Relaxed structures from a DFT study of the etch step (*O)3SiF + HCOOH(g) → (*O)2SiF(OCHO) + *OH (HCOOH breaking the Si-O back bond) on α-cristobalite SiO2(101) with 4.9 single silanols per nm²

They can include metastable forms, forms that only their symmetry keeps from distorting, and reference structures, such as a clean host or a free molecule. Many lattices were held, and may come from another functional. Learned potentials proposed many of the starting structures, and made any amorphous part.

A slab (1 C, 1 F, 17 H, 65 O and 32 Si atoms), relaxed in r2SCAN+rVV10 with the first 40 atoms held:
116
Lattice="12.8567 0 0 -2.0524 12.6918 0 0 0 25" pbc="T T F"
H 7.08 2.814 6
H 3.353 5.987 6
H -0.375 9.16 6
H 8.755 12.333 6
H 1.73 0.184 6.474
H 10.859 3.357 6.474
H 7.132 6.53 6.474
H 3.405 9.703 6.474
O 5.86 1.102 7.332
O 2.133 4.275 7.332
O 11.262 7.448 7.332
O 7.535 10.621 7.332
Si 6.589 2.542 7.355
Si 2.862 5.715 7.355
Si -0.866 8.888 7.355
Si 8.264 12.061 7.355
Si 2.254 0.295 7.843
O 9.267 0.518 7.774
Si 11.383 3.467 7.843
O 5.539 3.691 7.774
Si 7.656 6.64 7.843
O 1.812 6.864 7.774
Si 3.929 9.813 7.843
O 10.941 10.037 7.774
O 0 2.816 7.898
O 9.129 5.989 7.898
O 5.402 9.162 7.898
O 1.675 12.335 7.898
Si 5.232 0.017 8.345
O 2.383 1.84 8.29
Si 1.505 3.19 8.345
O 11.512 5.013 8.29
Si 10.634 6.363 8.345
O 7.785 8.186 8.29
Si 6.907 9.536 8.345
O 4.058 11.358 8.29
O 7.806 2.577 8.414
O 4.078 5.75 8.414
O 0.351 8.923 8.414
O 9.481 12.096 8.414
Si 9.105 1.719 8.85
Si 5.376 4.891 8.85
O 10.407 2.67 8.867
O 6.677 5.848 8.864
Si 1.651 8.065 8.856
O 2.953 9.023 8.863
Si 10.783 11.239 8.853
O -0.77 12.194 8.863
O 5.288 0.645 9.835
O 1.532 3.86 9.809
O 10.632 7.027 9.816
O 6.933 10.15 9.833
O 5.176 4.275 10.327
O 8.907 1.116 10.351
O 1.456 7.506 10.357
O 10.599 10.684 10.356
H 5.355 11.949 10.982
O 0.017 2.256 11.211
Si 0.825 3.66 11.239
Si 4.579 0.521 11.276
O 9.051 5.533 11.274
Si 9.944 6.884 11.269
Si 6.25 9.954 11.283
O 5.451 8.556 11.381
O 1.843 11.76 11.384
O 3.476 1.687 11.488
O -0.178 4.884 11.536
O 5.183 11.165 11.52
O 9.002 8.155 11.582
Si 9.426 1.503 11.846
Si 5.649 4.498 11.861
Si 1.927 7.712 11.896
Si -1.765 10.956 11.878
O 9.587 3.092 12.017
O 7.123 3.87 12.09
O 3.389 7.075 12.13
O -0.289 10.356 12.109
O 10.85 0.83 12.166
O 5.777 6.065 12.195
O -1.654 12.537 12.197
Si 8.645 4.377 12.332
O 2.057 9.278 12.281
O 5.717 0.803 12.394
Si 12.41 1.206 12.362
O 1.972 3.67 12.382
O 11.116 6.838 12.381
Si 4.941 7.422 12.433
O 7.409 10.052 12.408
Si 1.258 10.671 12.442
Si 3.28 2.771 12.69
Si -0.424 5.965 12.725
O 4.58 3.727 12.803
O 0.852 6.956 12.84
Si 8.768 9.232 12.779
O 8.342 0.893 12.89
O 10.029 10.241 12.86
Si 6.865 0.881 13.495
O -0.198 1.887 13.821
O 8.814 4.878 13.857
O 1.446 11.294 13.932
O 5.26 7.871 13.951
H 0.714 1.847 14.148
O 2.921 2 14.08
O -0.769 5.2 14.116
H -0.436 4.302 14.239
H 9.7 5.101 14.169
O 8.607 8.544 14.23
H 5.914 10.794 14.177
H 3.309 1.134 14.259
H 4.751 8.607 14.346
F 6.637 2.116 14.432
H 7.791 8.057 14.396
H 2.171 10.922 14.458
C 4.88 11.024 14.472
O 4.578 12.31 14.525
O 4.067 10.177 14.769

A slab (1 C, 1 F, 17 H, 65 O and 32 Si atoms), relaxed in r2SCAN+rVV10 with the first 40 atoms held:
116
Lattice="12.8567 0 0 -2.0524 12.6918 0 0 0 25" pbc="T T F"
H 7.08 2.814 6
H 3.353 5.987 6
H -0.375 9.16 6
H 8.755 12.333 6
H 1.73 0.184 6.474
H 10.859 3.357 6.474
H 7.132 6.53 6.474
H 3.405 9.703 6.474
O 5.86 1.102 7.332
O 2.133 4.275 7.332
O 11.262 7.448 7.332
O 7.535 10.621 7.332
Si 6.589 2.542 7.355
Si 2.862 5.715 7.355
Si -0.866 8.888 7.355
Si 8.264 12.061 7.355
Si 2.254 0.295 7.843
O 9.267 0.518 7.774
Si 11.383 3.467 7.843
O 5.539 3.691 7.774
Si 7.656 6.64 7.843
O 1.812 6.864 7.774
Si 3.929 9.813 7.843
O 10.941 10.037 7.774
O 0 2.816 7.898
O 9.129 5.989 7.898
O 5.402 9.162 7.898
O 1.675 12.335 7.898
Si 5.232 0.017 8.345
O 2.383 1.84 8.29
Si 1.505 3.19 8.345
O 11.512 5.013 8.29
Si 10.634 6.363 8.345
O 7.785 8.186 8.29
Si 6.907 9.536 8.345
O 4.058 11.358 8.29
O 7.806 2.577 8.414
O 4.078 5.75 8.414
O 0.351 8.923 8.414
O 9.481 12.096 8.414
Si 9.108 1.719 8.848
Si 10.779 11.239 8.85
O 10.407 2.678 8.864
Si 5.378 4.89 8.857
O 6.68 5.845 8.865
Si 1.65 8.064 8.856
O 2.954 9.024 8.873
O -0.77 12.19 8.867
O 5.229 0.638 9.844
O 1.527 3.877 9.796
O 10.648 7.015 9.822
O 6.929 10.15 9.831
O 8.939 1.133 10.344
O 10.569 10.668 10.342
O 5.193 4.291 10.352
O 1.451 7.496 10.355
O 0.121 2.182 11.203
Si 0.855 3.624 11.232
O 9.121 5.429 11.246
Si 4.614 0.448 11.32
Si 9.961 6.816 11.264
O 5.576 8.377 11.27
Si 6.23 9.864 11.258
O 1.934 11.655 11.437
H 4.161 10.591 11.541
O 5.052 10.96 11.504
O 3.494 1.577 11.627
O -0.194 4.804 11.566
O 8.983 8.055 11.594
Si 9.474 1.414 11.843
Si 5.679 4.448 11.893
Si 1.94 7.669 11.892
Si 11.087 10.888 11.861
O -0.298 10.242 12.023
O 10.925 0.776 12.112
O 9.605 2.995 12.138
O 7.162 3.842 12.119
O 3.411 7.038 12.085
O -1.609 12.454 12.222
O 2.039 3.686 12.329
Si 8.693 4.314 12.346
O 5.772 5.993 12.328
O 2.07 9.231 12.302
O 5.782 0.659 12.423
Si 12.476 1.143 12.352
O 11.126 6.793 12.392
Si 4.958 7.384 12.404
O 7.395 10.031 12.369
Si 1.215 10.6 12.456
Si 3.286 2.748 12.742
Si -0.415 5.913 12.73
Si 8.726 9.182 12.737
O 4.646 3.624 12.836
O 0.874 6.887 12.829
O 10.018 10.157 12.834
O 8.442 0.69 12.854
Si 6.992 0.393 13.422
O -0.144 1.837 13.806
O 8.909 4.923 13.839
O 5.069 8.059 13.868
O 1.191 11.183 13.959
H 0.773 1.818 14.13
O -0.772 5.168 14.135
F 4.85 11.682 14.126
O 2.803 2.143 14.168
H 9.824 4.918 14.159
H 5.949 8.284 14.197
O 8.37 8.477 14.159
H -0.39 4.294 14.285
H 8.822 7.659 14.388
H 1.969 11.578 14.369
H 3.379 1.537 14.665
O 6.838 1.487 14.698
O 4.823 0.721 15.318
C 5.763 1.482 15.457
H 5.802 2.252 16.239

A slab (1 C, 1 F, 17 H, 65 O and 32 Si atoms), relaxed in r2SCAN+rVV10 with the first 40 atoms held:
116
Lattice="12.8567 0 0 -2.0524 12.6918 0 0 0 25" pbc="T T F"
H 7.08 2.814 6
H 3.353 5.987 6
H -0.375 9.16 6
H 8.755 12.333 6
H 1.73 0.184 6.474
H 10.859 3.357 6.474
H 7.132 6.53 6.474
H 3.405 9.703 6.474
O 5.86 1.102 7.332
O 2.133 4.275 7.332
O 11.262 7.448 7.332
O 7.535 10.621 7.332
Si 6.589 2.542 7.355
Si 2.862 5.715 7.355
Si -0.866 8.888 7.355
Si 8.264 12.061 7.355
Si 2.254 0.295 7.843
O 9.267 0.518 7.774
Si 11.383 3.467 7.843
O 5.539 3.691 7.774
Si 7.656 6.64 7.843
O 1.812 6.864 7.774
Si 3.929 9.813 7.843
O 10.941 10.037 7.774
O 0 2.816 7.898
O 9.129 5.989 7.898
O 5.402 9.162 7.898
O 1.675 12.335 7.898
Si 5.232 0.017 8.345
O 2.383 1.84 8.29
Si 1.505 3.19 8.345
O 11.512 5.013 8.29
Si 10.634 6.363 8.345
O 7.785 8.186 8.29
Si 6.907 9.536 8.345
O 4.058 11.358 8.29
O 7.806 2.577 8.414
O 4.078 5.75 8.414
O 0.351 8.923 8.414
O 9.481 12.096 8.414
Si 9.107 1.72 8.85
Si 10.778 11.239 8.849
O 10.407 2.677 8.862
Si 5.377 4.888 8.852
O 6.679 5.844 8.865
Si 1.652 8.065 8.861
O 2.955 9.028 8.874
O -0.769 12.188 8.867
O 5.284 0.649 9.832
O 1.531 3.841 9.818
O 10.659 7.013 9.821
O 6.882 10.155 9.836
O 8.932 1.137 10.345
O 5.166 4.266 10.327
O 10.55 10.677 10.343
O 1.478 7.51 10.369
O 0.057 2.178 11.215
O 9.113 5.428 11.223
O 5.61 8.325 11.244
Si 4.604 0.433 11.272
Si 0.849 3.592 11.254
Si 9.968 6.803 11.26
Si 6.234 9.825 11.28
O 1.935 11.627 11.304
H 4.173 10.649 11.385
O 3.448 1.538 11.516
O -0.165 4.802 11.583
O 8.994 8.045 11.588
O 5.058 10.876 11.697
Si 9.434 1.426 11.855
Si 5.655 4.394 11.866
Si 1.947 7.691 11.916
Si 11.073 10.898 11.859
O 7.153 3.808 12.043
O -0.298 10.288 11.997
O 10.87 0.759 12.146
O 9.609 3.009 12.132
O 3.425 7.088 12.143
O -1.649 12.461 12.241
Si 8.667 4.312 12.317
O 5.752 5.933 12.309
O 2.044 9.252 12.332
O 5.71 0.653 12.427
Si 12.421 1.142 12.368
O 2.011 3.591 12.382
O 11.128 6.775 12.391
Si 4.997 7.352 12.402
O 7.409 10.004 12.378
Si 1.222 10.642 12.4
Si 3.286 2.644 12.703
Si -0.404 5.911 12.742
Si 8.743 9.16 12.738
O 4.615 3.561 12.784
O 0.877 6.897 12.835
O 10.032 10.137 12.84
O 8.359 0.755 12.854
Si 6.896 0.744 13.492
O -0.195 1.834 13.824
O 8.841 4.938 13.808
O 1.297 11.377 13.843
O 5.258 8.007 13.86
O 2.919 1.881 14.094
H 3.184 0.954 14.183
H 0.715 1.783 14.157
H 9.732 4.883 14.179
O -0.756 5.179 14.152
H 6.174 7.988 14.171
O 8.384 8.445 14.158
H -0.377 4.306 14.31
F 6.71 2.044 14.357
H 8.889 7.666 14.414
H 2.044 11.08 14.414
H 5.534 10.392 14.569
O 4.684 12.252 14.599
C 4.58 10.922 14.678
O 3.538 10.37 14.912

A slab (1 C, 1 F, 17 H, 65 O and 32 Si atoms), relaxed in r2SCAN+rVV10 with the first 40 atoms held:
116
Lattice="12.8567 0 0 -2.0524 12.6918 0 0 0 25" pbc="T T F"
H 7.08 2.814 6
H 3.353 5.987 6
H -0.375 9.16 6
H 8.755 12.333 6
H 1.73 0.184 6.474
H 10.859 3.357 6.474
H 7.132 6.53 6.474
H 3.405 9.703 6.474
O 5.86 1.102 7.332
O 2.133 4.275 7.332
O 11.262 7.448 7.332
O 7.535 10.621 7.332
Si 6.589 2.542 7.355
Si 2.862 5.715 7.355
Si -0.866 8.888 7.355
Si 8.264 12.061 7.355
Si 2.254 0.294 7.843
O 9.266 0.518 7.774
Si 11.383 3.467 7.843
O 5.539 3.691 7.774
Si 7.656 6.64 7.843
O 1.812 6.864 7.774
Si 3.929 9.813 7.843
O 10.942 10.037 7.774
O 0 2.816 7.898
O 9.129 5.989 7.898
O 5.402 9.162 7.898
O 1.675 12.335 7.898
Si 5.232 0.017 8.345
O 2.383 1.84 8.29
Si 1.505 3.19 8.345
O 11.512 5.013 8.29
Si 10.634 6.363 8.345
O 7.785 8.186 8.29
Si 6.907 9.536 8.345
O 4.058 11.358 8.29
O 7.806 2.577 8.414
O 4.078 5.75 8.414
O 0.351 8.923 8.414
O 9.48 12.096 8.414
Si 9.106 1.719 8.853
O 10.408 2.674 8.863
Si 5.377 4.889 8.852
O 6.678 5.846 8.866
Si 1.649 8.064 8.854
O 2.954 9.028 8.876
Si 10.782 11.24 8.85
O -0.768 12.192 8.866
O 5.266 0.652 9.83
O 1.541 3.853 9.812
O 10.639 7.017 9.821
O 6.893 10.149 9.839
O 5.169 4.273 10.33
O 10.602 10.675 10.349
O 8.932 1.135 10.352
O 1.45 7.492 10.35
O 0.067 2.199 11.203
Si 0.854 3.613 11.245
Si 4.625 0.471 11.291
O 9.123 5.455 11.276
Si 9.978 6.831 11.281
O 5.607 8.351 11.286
Si 6.271 9.832 11.296
H 4.234 10.726 11.349
O 2.014 11.647 11.399
O 3.453 1.552 11.555
O -0.161 4.819 11.571
O 9.012 8.078 11.619
O 5.112 10.91 11.71
Si 9.463 1.442 11.85
Si 5.677 4.407 11.863
Si 1.965 7.65 11.879
Si -1.727 10.92 11.863
O 7.164 3.788 12.027
O 3.436 7.014 12.046
O -0.233 10.326 12.035
O 10.895 0.765 12.132
O 9.628 3.025 12.109
O -1.605 12.491 12.218
Si 8.669 4.313 12.335
O 5.797 5.946 12.303
O 2.11 9.211 12.292
O 5.769 0.773 12.388
Si 12.444 1.156 12.356
O 2.015 3.618 12.375
O 11.165 6.807 12.379
Si 4.987 7.332 12.4
O 7.444 10.011 12.393
Si 1.301 10.605 12.439
Si 3.292 2.69 12.714
Si -0.39 5.921 12.742
O 4.628 3.594 12.79
O 0.908 6.89 12.837
Si 8.802 9.194 12.784
O 10.083 10.182 12.843
O 8.406 0.781 12.89
Si 6.928 0.808 13.479
O -0.184 1.847 13.813
O 8.756 4.864 13.851
O 5.243 7.89 13.891
O 1.43 11.212 13.937
O 2.908 1.981 14.129
O -0.735 5.187 14.148
H 0.723 1.802 14.156
H 9.628 5.081 14.205
H -0.42 4.285 14.279
O 8.646 8.55 14.256
H 4.683 8.595 14.273
H 5.903 10.692 14.266
H 3.323 1.142 14.363
F 6.73 2.053 14.414
H 7.852 8.031 14.427
H 2.186 10.881 14.451
C 4.863 10.958 14.499
O 4.595 12.251 14.517
O 4.011 10.139 14.773
